Relaxed structures from a DFT study of interstitial C at the Σ5 (310)[001] symmetric tilt grain boundary in CsCl-type NiAl

They can include metastable forms and reference structures, such as a clean host or a free molecule. Learned potentials proposed many of the starting structures, and made any amorphous part.

A periodic cell (Al84CNi84), relaxed in r2SCAN with the first 24 atoms held:
169
Lattice="8.5913 0 0 0 9.056 0 0 0 26.1439" pbc="T T T"
Ni 0 1.01 0
Ni 2.864 1.01 0
Ni 5.728 1.01 0
Al 1.432 5.395 0
Al 4.296 5.395 0
Al 7.159 5.395 0
Ni 0 7.196 1.179
Ni 2.864 7.196 1.179
Ni 5.728 7.196 1.179
Al 1.432 2.71 1.275
Al 4.296 2.71 1.275
Al 7.159 2.71 1.275
Al 1.432 0.002 1.853
Al 4.296 0.002 1.853
Al 7.159 0.002 1.853
Al 1.432 0.002 24.291
Al 4.296 0.002 24.291
Al 7.159 0.002 24.291
Al 1.432 2.71 24.869
Al 4.296 2.71 24.869
Al 7.159 2.71 24.869
Ni 0 7.196 24.965
Ni 2.864 7.196 24.965
Ni 5.728 7.196 24.965
Ni 0 4.571 2.015
Ni 2.864 4.571 2.015
Ni 5.728 4.569 2.008
Al 1.432 6.345 2.905
Al 4.297 6.345 2.905
Al 7.159 6.345 2.905
Ni 2.865 1.776 2.961
Ni 5.727 1.777 2.962
Ni 8.59 1.776 2.961
Ni 2.868 8.188 3.735
Ni 5.729 8.187 3.721
Ni 8.589 8.188 3.735
Al 1.432 3.626 3.853
Al 4.297 3.623 3.853
Al 7.159 3.623 3.853
Al 1.432 0.913 4.726
Al 4.3 0.913 4.727
Al 7.156 0.913 4.727
Ni 5.729 5.447 4.707
Ni 2.87 5.452 4.716
Ni 8.587 5.452 4.716
Al 1.433 7.275 5.554
Al 4.308 7.286 5.566
Al 7.149 7.286 5.566
Ni 0.004 2.7 5.689
Ni 2.863 2.701 5.689
Ni 5.729 2.701 5.695
Ni 2.871 0.015 6.493
Ni 5.729 0.038 6.516
Ni 8.586 0.015 6.493
Al 4.298 4.541 6.517
Al 7.16 4.542 6.517
Al 1.433 4.55 6.511
Ni 2.881 6.379 7.354
Ni 5.728 6.377 7.36
Ni 8.577 6.378 7.354
Al 1.434 1.796 7.515
Al 4.281 1.8 7.518
Al 7.178 1.8 7.518
Al 1.434 8.14 8.214
Ni 0.02 3.68 8.317
Ni 2.848 3.679 8.316
Ni 5.729 3.67 8.316
Al 4.327 8.21 8.3
Al 7.133 8.209 8.3
Al 1.434 5.505 9.199
Al 4.315 5.496 9.212
Al 7.145 5.497 9.212
Ni 5.73 0.901 9.41
Ni 0.067 0.828 9.493
Ni 2.801 0.83 9.493
Al 4.3 2.802 10.089
Al 7.16 2.803 10.089
Ni 3.019 7.374 10.098
Ni 8.441 7.375 10.1
Al 1.434 2.816 10.168
Ni 5.731 7.383 10.152
C 1.435 8.544 10.185
Ni 0.022 4.642 11.048
Ni 2.848 4.642 11.047
Ni 5.73 4.574 11.066
Al 4.312 0.115 11.442
Al 7.147 0.114 11.441
Al 1.435 6.588 11.763
Ni 2.981 2.14 11.879
Ni 5.731 2.051 11.866
Ni 8.479 2.138 11.879
Al 4.312 6.419 11.851
Al 7.149 6.417 11.852
Al 1.436 0.36 11.985
Al 1.436 3.685 13.08
Al 4.321 3.726 13.122
Al 7.141 3.727 13.122
Ni 5.731 8.025 13.211
Ni 2.939 7.972 13.307
Ni 8.524 7.972 13.306
Ni 0.008 1.709 14.205
Ni 2.864 1.709 14.205
Ni 5.733 1.756 14.222
Al 1.437 6.262 14.361
Al 4.32 6.257 14.412
Al 7.144 6.257 14.412
Al 1.436 8.969 15.047
Ni 0.021 4.395 15.101
Ni 2.851 4.395 15.101
Ni 5.732 4.398 15.136
Al 4.322 8.987 15.053
Al 7.141 8.987 15.053
Al 1.436 2.618 15.968
Al 4.294 2.628 15.976
Al 7.169 2.629 15.977
Ni 0.003 7.217 16.079
Ni 2.869 7.216 16.078
Ni 5.731 7.204 16.12
Ni 0.002 0.836 16.861
Ni 2.869 0.836 16.86
Ni 5.731 0.838 16.873
Al 1.435 5.366 16.946
Al 4.293 5.358 16.962
Al 7.168 5.358 16.962
Ni 0.011 3.539 17.794
Ni 2.859 3.539 17.794
Ni 5.73 3.539 17.802
Al 1.435 8.111 17.848
Al 4.295 8.111 17.856
Al 7.167 8.111 17.856
Al 1.435 1.74 18.694
Al 4.296 1.743 18.698
Al 7.165 1.743 18.698
Ni 0.005 6.306 18.766
Ni 2.864 6.306 18.766
Ni 5.73 6.305 18.78
Al 1.434 4.478 19.616
Al 4.295 4.477 19.616
Al 7.165 4.477 19.616
Ni 0.005 9.014 19.649
Ni 2.864 9.014 19.65
Ni 5.73 9.014 19.649
Ni 0.005 2.663 20.488
Ni 2.863 2.663 20.488
Ni 5.729 2.666 20.486
Al 1.434 7.225 20.57
Al 4.295 7.227 20.572
Al 7.164 7.227 20.572
Al 1.433 0.865 21.43
Al 4.296 0.866 21.427
Al 7.161 0.866 21.427
Ni 0.003 5.406 21.427
Ni 2.864 5.406 21.427
Ni 5.729 5.408 21.422
Al 1.433 3.603 22.303
Al 4.296 3.603 22.302
Al 7.161 3.603 22.302
Ni 0.001 8.152 22.415
Ni 2.865 8.153 22.415
Ni 5.729 8.153 22.414
Ni 0 1.757 23.186
Ni 2.864 1.757 23.186
Ni 5.728 1.759 23.184
Al 1.432 6.325 23.237
Al 4.296 6.325 23.236
Al 7.16 6.325 23.236
Ni 0 4.565 24.145
Ni 2.865 4.565 24.144
Ni 5.728 4.565 24.14

A slab (Al84CNi84, net moment 1.6 μB), relaxed in r2SCAN with the first 24 atoms held:
169
Lattice="8.5913 0 0 0 9.056 0 0 0 38.56" pbc="T T F"
Al 1.433 8.987 15.665
Al 4.297 8.987 15.665
Al 7.16 8.987 15.665
Al 1.433 2.622 16.239
Al 4.297 2.622 16.239
Al 7.16 2.622 16.239
Ni 0.001 7.125 16.329
Ni 2.865 7.125 16.329
Ni 5.728 7.125 16.329
Ni 0.001 0.925 17.533
Ni 2.865 0.925 17.533
Ni 5.728 0.925 17.533
Al 1.433 5.325 17.505
Al 4.297 5.325 17.505
Al 7.16 5.325 17.505
Ni 0.001 7.131 18.692
Ni 2.865 7.131 18.692
Ni 5.728 7.131 18.692
Al 1.433 2.632 18.786
Al 4.297 2.632 18.786
Al 7.16 2.632 18.786
Al 1.433 8.985 19.389
Al 4.297 8.985 19.389
Al 7.16 8.985 19.389
C 1.434 5.904 6.442
Al 1.436 8.986 6.449
Al 4.298 8.836 6.481
Al 7.162 8.838 6.482
Ni 5.73 4.544 6.638
Ni 0.126 4.607 6.637
Ni 2.741 4.607 6.637
Ni 0.137 7.111 7.194
Ni 2.733 7.109 7.196
Al 1.434 2.683 7.272
Al 4.3 2.72 7.255
Al 7.16 2.72 7.256
Ni 5.731 7.155 7.382
Ni 2.884 0.852 8.137
Ni 5.729 0.866 8.118
Ni 8.577 0.852 8.136
Al 4.28 5.401 8.293
Al 7.181 5.401 8.293
Al 1.434 5.357 8.512
Al 1.434 8.074 9.143
Al 4.284 8.065 9.135
Al 7.177 8.065 9.134
Ni 2.878 3.528 9.199
Ni 5.73 3.536 9.205
Ni 8.582 3.528 9.2
Al 1.434 1.697 10.012
Al 4.306 1.695 10.009
Al 7.153 1.696 10.008
Ni 5.731 6.283 10.118
Ni 2.881 6.291 10.191
Ni 8.577 6.29 10.192
Al 1.434 4.427 11.027
Al 4.299 4.442 10.983
Al 7.16 4.441 10.983
Ni 2.871 8.95 10.977
Ni 8.588 8.95 10.977
Ni 5.73 8.955 10.968
Ni 2.874 2.592 11.834
Ni 5.729 2.603 11.842
Ni 8.586 2.592 11.834
Al 1.434 7.183 11.946
Al 4.311 7.185 11.94
Al 7.148 7.185 11.941
Al 1.433 0.805 12.766
Al 4.3 0.802 12.767
Al 7.159 0.802 12.767
Ni 5.729 5.349 12.795
Ni 2.874 5.358 12.81
Ni 8.585 5.357 12.809
Al 1.434 3.533 13.663
Al 4.296 3.535 13.663
Al 7.162 3.535 13.663
Ni 0.001 8.098 13.777
Ni 2.867 8.097 13.777
Ni 5.729 8.1 13.779
Ni 0.001 1.687 14.533
Ni 2.865 1.686 14.533
Ni 5.729 1.691 14.532
Al 1.433 6.259 14.609
Al 4.3 6.259 14.608
Al 7.157 6.259 14.608
Ni 0 4.486 15.498
Ni 2.866 4.486 15.498
Ni 5.729 4.482 15.505
Ni 0.002 4.506 19.5
Ni 2.865 4.506 19.5
Ni 5.729 4.507 19.497
Al 1.433 6.27 20.427
Al 4.297 6.27 20.427
Al 7.161 6.27 20.427
Ni 0.001 1.698 20.488
Ni 2.865 1.699 20.488
Ni 5.728 1.699 20.489
Al 1.433 3.562 21.346
Al 4.297 3.563 21.346
Al 7.161 3.563 21.346
Ni 0.002 8.091 21.275
Ni 2.865 8.091 21.275
Ni 5.729 8.09 21.274
Ni 0.002 5.37 22.234
Ni 2.866 5.37 22.234
Ni 5.729 5.371 22.236
Al 1.433 0.814 22.254
Al 4.297 0.814 22.254
Al 7.161 0.814 22.254
Ni 0.002 2.644 23.15
Ni 2.866 2.644 23.15
Ni 5.73 2.644 23.149
Al 1.434 7.18 23.131
Al 4.298 7.18 23.131
Al 7.162 7.18 23.13
Al 1.434 4.463 24.048
Al 4.298 4.463 24.048
Al 7.162 4.463 24.048
Ni 0.003 8.975 24.059
Ni 2.866 8.975 24.059
Ni 5.73 8.974 24.059
Al 1.435 1.742 24.946
Al 4.299 1.742 24.945
Al 7.162 1.742 24.945
Ni 0.003 6.265 24.961
Ni 2.867 6.265 24.961
Ni 5.73 6.265 24.962
Ni 5.731 3.555 25.85
Ni 0.003 3.555 25.851
Ni 2.867 3.555 25.851
Al 1.435 8.071 25.861
Al 4.299 8.072 25.861
Al 7.163 8.072 25.861
Ni 0.003 0.858 26.746
Ni 2.867 0.858 26.746
Ni 5.731 0.858 26.747
Al 1.435 5.347 26.795
Al 4.299 5.347 26.796
Al 7.163 5.347 26.796
Al 1.436 2.676 27.666
Al 4.3 2.676 27.666
Al 7.163 2.676 27.666
Ni 0.004 7.142 27.661
Ni 2.868 7.142 27.661
Ni 5.731 7.142 27.661
Al 1.436 8.982 28.52
Al 4.299 8.982 28.52
Al 7.163 8.982 28.52
Ni 0.004 4.466 28.675
Ni 2.868 4.466 28.675
Ni 5.731 4.466 28.676
Ni 0.004 1.723 29.398
Ni 2.867 1.723 29.398
Ni 5.731 1.723 29.398
Al 1.436 6.288 29.569
Al 4.3 6.288 29.569
Al 7.163 6.288 29.569
Ni 0.004 8.128 30.229
Ni 2.868 8.128 30.229
Ni 5.731 8.128 30.229
Al 1.436 3.506 30.442
Al 4.299 3.506 30.442
Al 7.163 3.506 30.441
Al 1.436 0.706 31.291
Al 4.3 0.706 31.291
Al 7.164 0.706 31.291
Ni 0.004 2.457 32.028
Ni 2.868 2.457 32.028
Ni 5.732 2.456 32.028

A slab (Al84CNi84), relaxed in r2SCAN with the first 24 atoms held:
169
Lattice="8.5913 0 0 0 9.056 0 0 0 38.56" pbc="T T F"
Al 1.433 8.987 15.665
Al 4.297 8.987 15.665
Al 7.16 8.987 15.665
Al 1.433 2.622 16.239
Al 4.297 2.622 16.239
Al 7.16 2.622 16.239
Ni 0.001 7.125 16.329
Ni 2.865 7.125 16.329
Ni 5.728 7.125 16.329
Ni 0.001 0.925 17.533
Ni 2.865 0.925 17.533
Ni 5.728 0.925 17.533
Al 1.433 5.325 17.505
Al 4.297 5.325 17.505
Al 7.16 5.325 17.505
Ni 0.001 7.131 18.692
Ni 2.865 7.131 18.692
Ni 5.728 7.131 18.692
Al 1.433 2.632 18.786
Al 4.297 2.632 18.786
Al 7.16 2.632 18.786
Al 1.433 8.985 19.389
Al 4.297 8.985 19.389
Al 7.16 8.985 19.389
Al 1.434 8.825 6.5
Al 4.298 8.825 6.5
Al 7.162 8.825 6.5
Ni 0.001 4.574 6.643
Ni 2.865 4.574 6.643
Ni 5.729 4.574 6.643
Al 1.434 2.725 7.248
Al 4.298 2.725 7.248
Al 7.161 2.725 7.248
Ni 0.002 7.136 7.399
Ni 2.866 7.136 7.399
Ni 5.73 7.135 7.399
Ni 0.002 0.877 8.125
Ni 2.866 0.877 8.125
Ni 5.73 0.877 8.126
Al 1.434 5.374 8.338
Al 4.298 5.374 8.339
Al 7.161 5.374 8.339
Ni 0.002 3.506 9.209
Ni 2.866 3.506 9.209
Ni 5.73 3.506 9.209
Al 1.434 8.079 9.167
Al 4.298 8.079 9.167
Al 7.162 8.079 9.167
Al 1.434 1.692 10.019
Al 4.298 1.692 10.019
Al 7.162 1.692 10.019
Ni 0.002 6.283 10.15
Ni 2.866 6.283 10.15
Ni 5.729 6.283 10.15
Al 1.434 4.436 10.986
Al 4.298 4.436 10.986
Al 7.161 4.436 10.986
Ni 0.002 8.957 10.995
Ni 2.866 8.957 10.995
Ni 5.73 8.957 10.995
Ni 0.002 2.598 11.845
Ni 2.866 2.598 11.845
Ni 5.73 2.599 11.844
Al 1.434 7.179 11.937
Al 4.297 7.179 11.936
Al 7.161 7.179 11.937
Al 1.433 0.805 12.777
Al 4.297 0.804 12.777
Al 7.161 0.804 12.777
Ni 0.002 5.354 12.795
Ni 2.865 5.354 12.795
Ni 5.729 5.354 12.796
Al 1.434 3.539 13.664
Al 4.298 3.539 13.663
Al 7.161 3.539 13.663
Ni 0.002 8.096 13.778
Ni 2.866 8.096 13.778
Ni 5.729 8.095 13.777
Ni 0.001 1.693 14.532
Ni 2.865 1.693 14.532
Ni 5.729 1.692 14.532
Al 1.433 6.257 14.605
Al 4.297 6.258 14.604
Al 7.161 6.258 14.605
Ni 0.001 4.486 15.505
Ni 2.865 4.486 15.505
Ni 5.729 4.486 15.504
Ni 0.001 4.505 19.497
Ni 2.866 4.505 19.498
Ni 5.729 4.506 19.5
Al 1.434 6.267 20.427
Al 4.297 6.268 20.428
Al 7.161 6.268 20.428
Ni 0 1.699 20.484
Ni 2.866 1.699 20.484
Ni 5.729 1.699 20.485
Al 1.434 3.561 21.345
Al 4.298 3.561 21.346
Al 7.161 3.561 21.346
Ni 0.001 8.089 21.275
Ni 2.867 8.089 21.275
Ni 5.729 8.089 21.277
Al 1.433 0.815 22.245
Al 4.3 0.816 22.248
Al 7.159 0.816 22.248
Ni 0.002 5.364 22.236
Ni 2.866 5.364 22.236
Ni 5.73 5.364 22.235
Ni 0.002 2.639 23.146
Ni 2.866 2.639 23.146
Al 1.434 7.174 23.125
Al 4.299 7.173 23.129
Al 7.161 7.173 23.129
Ni 5.73 2.645 23.151
Ni 0.002 8.971 24.032
Ni 2.867 8.972 24.032
Ni 5.731 8.974 24.05
Al 1.435 4.455 24.054
Al 4.295 4.459 24.055
Al 7.166 4.459 24.055
Al 1.435 1.737 24.944
Al 4.297 1.741 24.946
Al 7.165 1.741 24.946
Ni 0.009 6.268 24.961
Ni 2.861 6.268 24.961
Ni 5.731 6.266 24.96
Al 1.436 8.084 25.846
Ni 0.011 3.543 25.869
Ni 2.859 3.543 25.869
Ni 5.731 3.557 25.861
Al 4.295 8.074 25.853
Al 7.167 8.074 25.853
Ni 5.731 0.848 26.739
Ni 0.008 0.862 26.753
Ni 2.863 0.862 26.752
Al 1.436 5.344 26.792
Al 4.285 5.353 26.783
Al 7.178 5.353 26.783
Al 1.436 2.654 27.701
Al 4.301 2.666 27.668
Al 7.162 2.666 27.668
Ni 5.732 7.144 27.653
Ni 0.025 7.161 27.652
Ni 2.848 7.161 27.652
Al 1.436 9.012 28.528
Al 4.296 8.975 28.514
Al 7.168 8.975 28.514
Ni 5.732 4.493 28.616
Ni 0.025 4.449 28.68
Ni 2.849 4.449 28.681
Ni 5.732 1.699 29.401
Ni 2.909 1.725 29.465
Ni 8.555 1.725 29.465
Al 4.276 6.285 29.533
Al 7.187 6.285 29.533
Al 1.437 6.273 29.562
Ni 0.034 8.118 30.222
Ni 2.839 8.118 30.222
Ni 5.732 8.064 30.193
Al 4.355 3.562 30.382
Al 7.109 3.562 30.381
Al 1.437 3.5 30.482
Al 4.345 0.575 31.304
Al 7.12 0.574 31.305
Al 1.437 0.704 31.33
Ni 5.733 2.407 31.94
Ni 3.166 2.438 32.014
Ni 8.298 2.439 32.012
C 1.436 2.535 32.33

A slab (Al84CNi84, net moment 1.6 μB), relaxed in r2SCAN with the first 24 atoms held:
169
Lattice="8.5913 0 0 0 9.056 0 0 0 38.56" pbc="T T F"
Al 1.433 8.987 15.665
Al 4.297 8.987 15.665
Al 7.16 8.987 15.665
Al 1.433 2.622 16.239
Al 4.297 2.622 16.239
Al 7.16 2.622 16.239
Ni 0.001 7.125 16.329
Ni 2.865 7.125 16.329
Ni 5.728 7.125 16.329
Ni 0.001 0.925 17.533
Ni 2.865 0.925 17.533
Ni 5.728 0.925 17.533
Al 1.433 5.325 17.505
Al 4.297 5.325 17.505
Al 7.16 5.325 17.505
Ni 0.001 7.131 18.692
Ni 2.865 7.131 18.692
Ni 5.728 7.131 18.692
Al 1.433 2.632 18.786
Al 4.297 2.632 18.786
Al 7.16 2.632 18.786
Al 1.433 8.985 19.389
Al 4.297 8.985 19.389
Al 7.16 8.985 19.389
C 2.867 1.328 6.341
Al 1.494 8.929 6.498
Al 4.239 8.929 6.498
Al 7.163 8.883 6.521
Ni 0.031 4.511 6.636
Ni 5.701 4.511 6.635
Ni 2.866 4.614 6.665
Al 1.488 2.63 7.146
Al 4.245 2.631 7.146
Al 7.162 2.673 7.224
Ni 0.036 7.196 7.362
Ni 5.697 7.198 7.362
Ni 2.867 7.148 7.46
Ni 5.755 0.859 8.206
Ni 8.57 0.86 8.207
Al 1.417 5.381 8.324
Al 4.316 5.381 8.324
Al 7.161 5.408 8.268
Ni 2.865 0.806 8.395
Ni 0.004 3.49 9.138
Ni 5.729 3.491 9.139
Ni 2.866 3.513 9.156
Al 1.409 8.061 9.186
Al 4.323 8.061 9.186
Al 7.162 8.062 9.167
Al 7.162 1.714 10.047
Al 1.41 1.728 10.065
Al 4.322 1.728 10.064
Ni 2.866 6.264 10.138
Ni 5.744 6.271 10.132
Ni 8.58 6.271 10.133
Al 7.161 4.426 10.95
Ni 2.866 8.984 10.943
Al 1.426 4.434 10.964
Al 4.306 4.434 10.964
Ni 5.753 8.963 11.006
Ni 8.57 8.963 11.006
Ni 2.866 2.633 11.856
Ni 5.734 2.615 11.858
Ni 8.588 2.616 11.859
Al 1.433 7.185 11.925
Al 4.298 7.185 11.925
Al 7.161 7.172 11.935
Al 1.439 0.81 12.773
Al 4.292 0.81 12.773
Al 7.161 0.813 12.793
Ni 0.002 5.349 12.782
Ni 2.865 5.357 12.773
Ni 5.729 5.35 12.783
Al 1.434 3.548 13.668
Al 4.297 3.548 13.668
Al 7.161 3.548 13.67
Ni 0.003 8.097 13.773
Ni 2.866 8.101 13.767
Ni 5.728 8.097 13.773
Ni 0.007 1.694 14.539
Ni 2.865 1.693 14.542
Ni 5.723 1.694 14.538
Al 1.434 6.261 14.595
Al 4.296 6.261 14.595
Al 7.161 6.258 14.599
Ni 0.003 4.49 15.51
Ni 2.864 4.49 15.508
Ni 5.727 4.491 15.509
Ni 0.002 4.506 19.5
Ni 2.865 4.506 19.498
Ni 5.729 4.506 19.5
Al 1.433 6.271 20.427
Al 4.297 6.271 20.427
Al 7.161 6.271 20.427
Ni 0 1.699 20.488
Ni 2.865 1.698 20.487
Ni 5.729 1.699 20.489
Al 1.434 3.563 21.346
Al 4.297 3.563 21.346
Al 7.161 3.563 21.346
Ni 0.002 8.091 21.275
Ni 2.865 8.091 21.276
Ni 5.729 8.091 21.275
Ni 0.002 5.371 22.236
Ni 2.866 5.372 22.234
Ni 5.73 5.371 22.236
Al 1.434 0.815 22.254
Al 4.297 0.815 22.254
Al 7.161 0.814 22.255
Ni 0.003 2.645 23.149
Ni 5.73 2.645 23.149
Al 1.434 7.181 23.131
Al 4.298 7.181 23.131
Al 7.162 7.181 23.131
Ni 2.866 2.646 23.151
Al 1.435 4.464 24.049
Al 4.298 4.464 24.049
Al 7.162 4.463 24.049
Ni 0.003 8.975 24.059
Ni 2.866 8.975 24.059
Ni 5.73 8.975 24.059
Al 1.435 1.743 24.946
Al 4.299 1.743 24.946
Al 7.162 1.743 24.945
Ni 0.003 6.265 24.962
Ni 2.867 6.265 24.962
Ni 5.731 6.265 24.961
Ni 0.003 3.556 25.851
Ni 2.867 3.556 25.851
Ni 5.731 3.556 25.851
Al 1.435 8.072 25.861
Al 4.299 8.072 25.861
Al 7.163 8.072 25.861
Ni 0.003 0.859 26.747
Ni 2.867 0.859 26.746
Ni 5.731 0.859 26.747
Al 1.435 5.348 26.796
Al 4.299 5.348 26.796
Al 7.163 5.348 26.796
Al 1.436 2.677 27.666
Al 4.3 2.677 27.666
Al 7.163 2.677 27.666
Ni 0.004 7.143 27.661
Ni 2.868 7.143 27.661
Ni 5.731 7.143 27.661
Al 1.436 8.982 28.52
Al 4.3 8.982 28.52
Al 7.163 8.982 28.52
Ni 0.004 4.467 28.676
Ni 2.868 4.467 28.676
Ni 5.732 4.467 28.676
Ni 0.004 1.724 29.398
Ni 2.868 1.724 29.398
Ni 5.731 1.724 29.398
Al 1.436 6.289 29.569
Al 4.3 6.289 29.569
Al 7.163 6.289 29.569
Ni 0.004 8.129 30.23
Ni 2.868 8.129 30.23
Ni 5.731 8.129 30.23
Al 1.436 3.506 30.442
Al 4.3 3.506 30.442
Al 7.163 3.506 30.442
Al 1.436 0.707 31.291
Al 4.3 0.707 31.291
Al 7.164 0.707 31.291
Ni 0.004 2.457 32.029
Ni 2.868 2.457 32.029
Ni 5.732 2.457 32.029
